Relaxed point defects in K3Er2P3O12 (C2/c)

Each is one defect in a periodic cell, named by the atoms that it adds and removes. Nearby atoms may have rearranged, and its site needn't be the most stable one. Unless it was free, the lattice is the bulk crystal's, which may come from another functional.

One interstitial H atom (Er12HK18O72P18, charge +1), loosely relaxed in r2SCAN:
121
Lattice="5.3549 0 -7.8886 -10.7257 0 -7.8825 8.0403 14.0829 -0.0031" pbc="T T T"
Er -4.153 2.4 -15.422
O -5.488 1.35 -14.03
O -4.175 4.083 -14.001
O -2.56 1.524 -13.876
K 4.094 13.297 -13.881
O -1.193 8.77 -13.657
K -1.48 3.969 -13.563
O 0.091 6.043 -13.599
O -2.928 6.197 -13.525
O -0.331 10.976 -12.763
O 1.568 13.575 -12.647
O 2.951 10.481 -12.376
Er -1.282 7.137 -12.171
K -4.097 2.419 -11.839
K 3.992 7.054 -11.836
Er 1.32 2.288 -11.481
Er 1.284 11.623 -11.504
O -2.943 8.273 -11.275
O 5.124 13.023 -11.303
O -1.562 5.161 -11.073
O 6.474 9.842 -11.077
O 0.324 7.781 -10.902
O 8.337 12.5 -10.914
K -6.563 0.74 -10.224
O 2.896 3.193 -10.097
O -0.107 3.334 -10.117
O 2.924 12.579 -10.148
O -0.081 12.73 -10.088
O 1.182 0.623 -10.027
P 4.31 3.821 -9.984
P -3.722 8.505 -9.974
O 1.183 9.993 -10.013
P 4.333 13.205 -9.999
P -1.322 4.23 -9.868
K 1.448 5.456 -9.912
P 6.702 8.907 -9.86
K -4.117 5.47 -9.754
K 3.911 10.147 -9.761
P 9.081 13.2 -9.761
P -1.307 13.613 -9.825
O -3.886 0.618 -9.675
O -5.515 3.156 -9.682
O -2.561 3.338 -9.664
P -6.945 3.748 -9.7
O 4.172 5.317 -9.706
P 1.05 8.49 -9.746
O 2.47 7.881 -9.622
O 5.468 8.029 -9.632
O 5.071 12.481 -8.863
O 5.057 3.104 -8.84
O -2.987 7.786 -8.829
O -9.088 0.436 -8.588
O -1.1 5.11 -8.623
O 6.944 9.815 -8.632
O 8.311 12.948 -8.459
O 0.274 8.235 -8.449
Er -3.855 2.317 -8.285
O -7.562 3.283 -8.335
Er 4.064 6.985 -8.218
K 1.358 2.318 -7.878
K 9.402 7.107 -7.877
K 1.288 11.66 -7.912
H -6.593 2.127 -7.804
Er 6.655 11.791 -7.558
Er -1.387 7.106 -7.544
O -5.94 1.41 -7.435
O 2.418 5.826 -7.316
O 10.45 10.528 -7.335
O -4.262 4.226 -7.155
O 11.784 13.687 -7.2
O 3.769 8.959 -7.149
O -2.376 1.571 -6.954
O 5.64 6.314 -6.904
O -2.387 10.984 -6.93
O -2.799 6.034 -6.169
O 8.252 10.886 -6.165
O 0.222 6.183 -6.143
O -1.483 8.763 -6.083
O 5.251 10.736 -6.142
O 6.548 13.451 -6.065
P -6.511 0.924 -5.976
K -1.23 3.934 -5.977
P 1.639 5.566 -6.021
K 6.808 8.628 -5.994
P 9.67 10.273 -6.041
P 4.002 0.459 -5.941
P -4.032 5.158 -5.934
P 4.015 9.858 -5.914
O 1.532 13.5 -5.904
P -1.63 0.868 -5.798
O 1.499 4.059 -5.763
P 6.386 5.576 -5.783
K 1.239 8.61 -5.821
P -1.637 10.26 -5.797
K 9.269 13.313 -5.834
O -0.218 1.494 -5.676
O 2.787 10.748 -5.672
O -0.222 10.889 -5.67
O 2.794 1.35 -5.636
O -5.606 1.596 -4.967
O 2.373 6.26 -4.859
O -3.806 4.244 -4.705
O 4.239 8.916 -4.703
O -2.41 1.134 -4.507
O 5.608 5.744 -4.468
Er 1.382 2.419 -4.276
Er 1.396 11.783 -4.284
K 6.738 11.71 -3.942
Er 3.961 6.949 -3.587
O -0.276 3.566 -3.395
O 1.137 0.466 -3.151
O 2.963 3.102 -2.939
O 5.588 7.878 -2.227
O 2.575 8.02 -2.214
K 4.131 10.149 -2.078
O 3.84 5.264 -1.974
K -1.433 0.744 -1.94
O 6.853 10.005 -1.814
O 5.144 12.58 -1.761
O 8.185 12.736 -1.707
Er 6.75 11.667 -0.351

One interstitial H atom (Er12HK18O72P18, charge -1), loosely relaxed in r2SCAN:
121
Lattice="5.3549 0 -7.8886 -10.7257 0 -7.8825 8.0403 14.0829 -0.0031" pbc="T T T"
Er -4.137 2.431 -15.425
O -2.605 1.474 -14.063
O -5.486 1.373 -13.997
O -4.189 4.066 -13.912
K 4.04 13.302 -13.878
K -1.405 3.922 -13.778
O -2.911 6.195 -13.579
O 0.069 6.203 -13.593
O -1.212 8.77 -13.649
O -0.344 10.974 -12.74
O -0.623 1.472 -12.599
O 1.515 13.649 -12.582
O 1.536 4.478 -12.544
O 2.905 10.531 -12.418
Er -1.334 7.108 -12.15
Er 1.252 2.299 -11.769
K 3.996 7.038 -11.834
K -3.824 2.269 -11.718
Er 1.266 11.689 -11.483
O -3.008 8.309 -11.327
O 5.074 13.011 -11.234
O -1.674 5.148 -11.069
O 6.425 9.827 -11.086
O 0.244 7.787 -10.832
O 2.881 3.201 -10.207
O -0.145 3.348 -10.206
O 1.185 0.607 -10.15
O 2.881 12.582 -10.092
O -0.122 12.732 -10.067
P 4.286 3.806 -10.008
P -3.741 8.507 -9.994
O 1.178 10.008 -10.031
P -1.357 4.214 -9.862
K 1.436 5.43 -9.946
P 6.684 8.914 -9.865
P 4.293 13.217 -9.922
P -1.358 13.62 -9.862
K -6.588 0.773 -9.849
K -4.152 5.426 -9.789
K 3.895 10.148 -9.798
P 9.076 13.211 -9.813
P -7.007 3.808 -9.714
O 4.154 5.312 -9.716
P 1.032 8.511 -9.728
O -3.902 0.611 -9.57
O 2.448 7.883 -9.638
O 5.457 8.03 -9.615
O -5.601 3.203 -9.513
O -2.573 3.352 -9.517
O -2.954 7.778 -8.892
O 4.979 3.084 -8.835
O 5.025 12.44 -8.81
O -1.037 5.145 -8.654
O -9.194 0.454 -8.634
O 6.944 9.827 -8.645
O 8.296 12.993 -8.502
O -7.844 3.598 -8.442
O 0.299 8.307 -8.397
Er 4.057 6.959 -8.237
Er -3.968 2.302 -7.951
K 1.141 2.281 -8.007
K 1.3 11.694 -7.888
Er -1.376 7.106 -7.575
Er 6.661 11.819 -7.564
O 2.392 5.854 -7.334
O 10.46 10.535 -7.311
O -5.737 1.136 -7.247
O -4.248 4.481 -7.182
O 11.851 13.65 -7.155
O -2.102 1.471 -7.123
O 3.772 8.943 -7.14
O 5.663 6.261 -6.971
O -2.374 10.975 -6.982
O 5.242 10.746 -6.161
O 8.251 10.885 -6.171
O -2.782 6.201 -6.128
O 0.2 6.195 -6.145
O -1.501 8.77 -6.077
P -6.554 0.846 -5.984
K -1.308 3.919 -5.953
P 1.616 5.573 -6.041
K 6.789 8.618 -6.042
P 9.666 10.269 -6.024
O 6.661 13.403 -6.037
P 4.005 0.494 -5.924
P -1.52 0.844 -5.854
H -4.048 2.396 -5.917
P -4.035 5.338 -5.918
P 4.007 9.868 -5.919
K 9.327 13.3 -5.86
O 1.476 4.069 -5.805
P 6.399 5.573 -5.804
K 1.223 8.622 -5.798
P -1.656 10.269 -5.817
O 1.35 13.406 -5.808
O 2.771 1.373 -5.731
O -0.115 1.474 -5.665
O 2.772 10.748 -5.684
O -0.243 10.889 -5.668
O 2.358 6.267 -4.881
O 4.243 8.949 -4.694
O -2.337 1.128 -4.589
O 5.621 5.863 -4.514
Er 1.421 2.426 -4.3
Er 1.35 11.821 -4.281
K 6.718 11.69 -3.949
Er 3.956 6.96 -3.608
O -0.229 3.585 -3.388
O 1.122 0.441 -3.211
O 3.025 3.076 -2.998
O 2.992 12.438 -3.042
O 5.57 7.879 -2.205
O 2.557 8.031 -2.229
O 3.856 5.311 -2.134
K -1.479 0.77 -1.995
K 4.121 10.146 -2.042
O 6.837 10.002 -1.805
O 5.135 12.58 -1.758
O 8.135 12.73 -1.768
Er 6.743 11.688 -0.36
K 4.018 7.033 -0.008

One interstitial H atom (Er24HK36O144P36, atomic moments summing to 0.6 μB), relaxed in r2SCAN:
241
Lattice="-16.0805 0 0.0061 -8.0403 14.0829 0.0031 -5.3708 0 -15.771" pbc="T T T"
K -9.38 2.344 -15.768
K -17.431 7.044 -15.765
K -25.47 11.738 -15.761
Er -20.161 2.422 -15.426
Er -12.119 7.117 -15.425
Er -20.16 11.812 -15.425
O -16.371 1.134 -15.218
O -24.41 5.829 -15.214
O -16.371 10.526 -15.221
O -14.991 4.254 -15.018
O -23.034 8.948 -15.015
O -14.991 13.646 -15.019
O -13.108 1.598 -14.82
O -21.148 6.29 -14.819
O -13.109 10.988 -14.818
O -21.558 1.36 -14.032
O -18.555 1.508 -14.025
O -13.518 6.052 -14.034
O -10.514 6.2 -14.029
O -21.559 10.747 -14.034
O -18.554 10.896 -14.027
P -17.139 0.888 -13.913
K -11.964 3.937 -13.885
O -20.257 4.076 -13.941
P -9.098 5.581 -13.915
K -20.006 8.63 -13.882
O -12.217 8.774 -13.943
P -17.137 10.278 -13.915
K -28.046 13.326 -13.876
O -20.255 13.467 -13.943
P -6.709 0.479 -13.798
P -14.75 5.171 -13.795
P -22.79 9.865 -13.793
P -12.361 0.887 -13.677
K -17.536 3.937 -13.706
O -9.242 4.077 -13.65
P -20.403 5.58 -13.675
K -25.574 8.631 -13.704
P -12.363 10.277 -13.676
K -17.534 13.327 -13.709
O -7.94 1.361 -13.559
O -10.945 1.508 -13.564
O -15.981 6.053 -13.557
O -18.986 6.2 -13.561
O -17.282 8.775 -13.649
O -24.021 10.748 -13.551
O -10.946 10.896 -13.562
O -25.325 13.467 -13.643
O -16.393 1.598 -12.769
O -8.353 6.291 -12.771
O -16.391 10.989 -12.772
O -14.51 4.253 -12.573
O -22.547 8.947 -12.571
O -14.509 13.646 -12.572
O -13.13 1.131 -12.372
O -21.172 5.826 -12.371
O -13.13 10.524 -12.37
Er -9.338 2.422 -12.164
Er -17.379 7.118 -12.165
Er -25.419 11.812 -12.159
K -20.12 2.344 -11.822
K -12.068 7.044 -11.827
K -20.109 11.739 -11.824
Er -14.798 2.277 -11.486
Er -22.838 6.971 -11.484
Er -14.799 11.67 -11.485
O -11.006 3.569 -11.282
O -19.047 8.264 -11.28
O -27.087 12.961 -11.268
O -9.632 0.444 -11.083
O -17.663 5.148 -11.074
O -9.63 9.836 -11.078
O -7.737 3.093 -10.881
O -15.786 7.795 -10.877
O -23.827 12.491 -10.874
O -13.193 3.195 -10.092
O -16.196 3.343 -10.096
O -21.23 7.888 -10.087
O -8.157 8.035 -10.101
O -13.191 12.58 -10.084
O -16.199 12.731 -10.094
O -14.894 0.621 -10.002
P -11.776 3.815 -9.977
O -6.853 5.311 -10.007
P -19.814 8.508 -9.973
O -14.893 10.009 -10.006
P -11.775 13.201 -9.968
K -6.603 0.76 -9.907
P -17.426 4.226 -9.854
K -14.642 5.457 -9.941
P -9.387 8.917 -9.857
K -22.682 10.152 -9.94
P -17.431 13.612 -9.856
K -12.173 0.765 -9.767
K -20.212 5.461 -9.774
K -12.171 10.151 -9.77
O -3.889 0.621 -9.697
P -6.997 3.809 -9.736
O -11.922 5.318 -9.71
P -15.039 8.507 -9.736
O -19.96 10.011 -9.706
P -23.079 13.201 -9.731
O -5.579 3.192 -9.613
O -18.66 3.346 -9.623
O -13.622 7.887 -9.622
O -10.618 8.036 -9.615
O -21.662 12.582 -9.62
O -18.661 12.729 -9.616
O -11.032 3.105 -8.833
O -19.066 7.797 -8.831
O -11.027 12.49 -8.826
O -9.152 0.448 -8.638
O -17.187 5.138 -8.626
O -9.142 9.833 -8.633
O -7.77 3.562 -8.433
O -15.804 8.264 -8.428
O -23.844 12.954 -8.424
Er -20.042 2.288 -8.219
Er -12.015 6.969 -8.223
Er -20.057 11.666 -8.221
K -14.761 2.347 -7.885
K -6.716 7.049 -7.893
K -14.76 11.717 -7.885
Er -9.445 2.423 -7.545
Er -17.474 7.119 -7.541
Er -9.429 11.808 -7.543
O -5.632 1.171 -7.275
O -13.685 5.828 -7.335
O -21.724 10.521 -7.332
O -20.317 4.304 -7.146
O -12.306 8.946 -7.134
O -20.343 13.64 -7.131
O -18.363 1.557 -7.027
O -10.422 6.29 -6.935
O -18.465 10.982 -6.934
O -7.855 1.499 -6.152
O -10.833 10.744 -6.151
O -10.834 1.357 -6.149
O -9.529 4.076 -6.058
O -18.864 6.086 -6.123
O -15.87 6.199 -6.144
O -17.569 8.771 -6.056
O -23.907 10.894 -6.14
P -6.443 0.88 -6.002
K -17.333 3.934 -5.979
P -14.453 5.58 -6.03
K -9.279 8.627 -6
P -22.491 10.273 -6.026
K -17.333 13.318 -5.999
O -25.587 13.452 -6.035
P -12.064 0.476 -5.911
H -4.027 2.335 -5.913
P -20.104 5.213 -5.908
P -12.064 9.863 -5.911
P -17.685 0.88 -5.818
K -6.794 3.934 -5.843
O -14.599 4.077 -5.763
P -9.676 5.579 -5.79
K -14.85 8.628 -5.822
O -22.64 8.771 -5.76
P -17.719 10.272 -5.788
K -22.875 13.318 -5.817
O -14.621 13.452 -5.78
O -13.294 1.359 -5.672
O -16.273 1.499 -5.668
O -21.344 6.087 -5.692
O -8.259 6.199 -5.675
O -13.296 10.745 -5.67
O -16.303 10.893 -5.673
O -13.708 6.291 -4.885
O -21.745 10.982 -4.881
O -5.765 1.557 -4.793
O -19.892 4.304 -4.67
O -11.823 8.945 -4.688
O -19.866 13.639 -4.685
O -2.416 1.169 -4.552
O -10.445 5.826 -4.485
O -18.487 10.518 -4.483
Er -14.683 2.424 -4.275
Er -6.653 7.119 -4.279
Er -14.698 11.808 -4.277
K -9.367 2.347 -3.936
K -17.413 7.048 -3.928
K -9.37 11.719 -3.935
Er -4.085 2.287 -3.602
Er -12.115 6.968 -3.598
Er -20.153 11.665 -3.594
O -16.357 3.565 -3.387
O -8.322 8.266 -3.393
O -16.362 12.957 -3.39
O -14.976 0.449 -3.182
O -6.94 5.138 -3.193
O -14.985 9.834 -3.186
O -13.095 3.104 -2.988
O -21.142 7.796 -2.984
O -13.099 12.49 -2.995
O -18.548 3.192 -2.208
O -5.468 3.345 -2.197
O -10.505 7.887 -2.2
O -13.511 8.035 -2.205
O -18.545 12.582 -2.196
O -21.548 12.728 -2.199
O -4.159 0.621 -2.128
K -11.954 0.763 -2.052
P -17.13 3.81 -2.084
O -12.206 5.317 -2.11
P -9.088 8.507 -2.085
O -20.249 10.01 -2.108
P -17.128 13.202 -2.084
P -6.702 4.226 -1.966
K -3.916 5.46 -2.045
P -14.741 8.917 -1.963
K -11.957 10.15 -2.049
P -22.778 13.612 -1.958
K -1.445 0.761 -1.916
K -9.486 5.457 -1.878
K -17.527 10.152 -1.873
P -12.352 13.201 -1.853
O -9.234 0.622 -1.817
P -12.351 3.814 -1.843
O -17.275 5.312 -1.813
P -20.394 8.507 -1.841
O -9.234 10.009 -1.814
O -10.935 3.194 -1.728
O -7.932 3.344 -1.724
O -18.978 7.888 -1.728
O -15.972 8.036 -1.719
O -10.936 12.58 -1.737
O -7.93 12.732 -1.726
O -16.39 3.094 -0.939
O -8.341 7.795 -0.944
O -16.38 12.491 -0.941
O -14.495 0.444 -0.736
O -6.464 5.147 -0.745
O -14.497 9.836 -0.742
O -13.121 3.567 -0.538
O -5.08 8.261 -0.541
O -13.12 12.959 -0.546
Er -9.331 2.278 -0.334
Er -17.371 6.972 -0.331
Er -9.33 11.671 -0.335
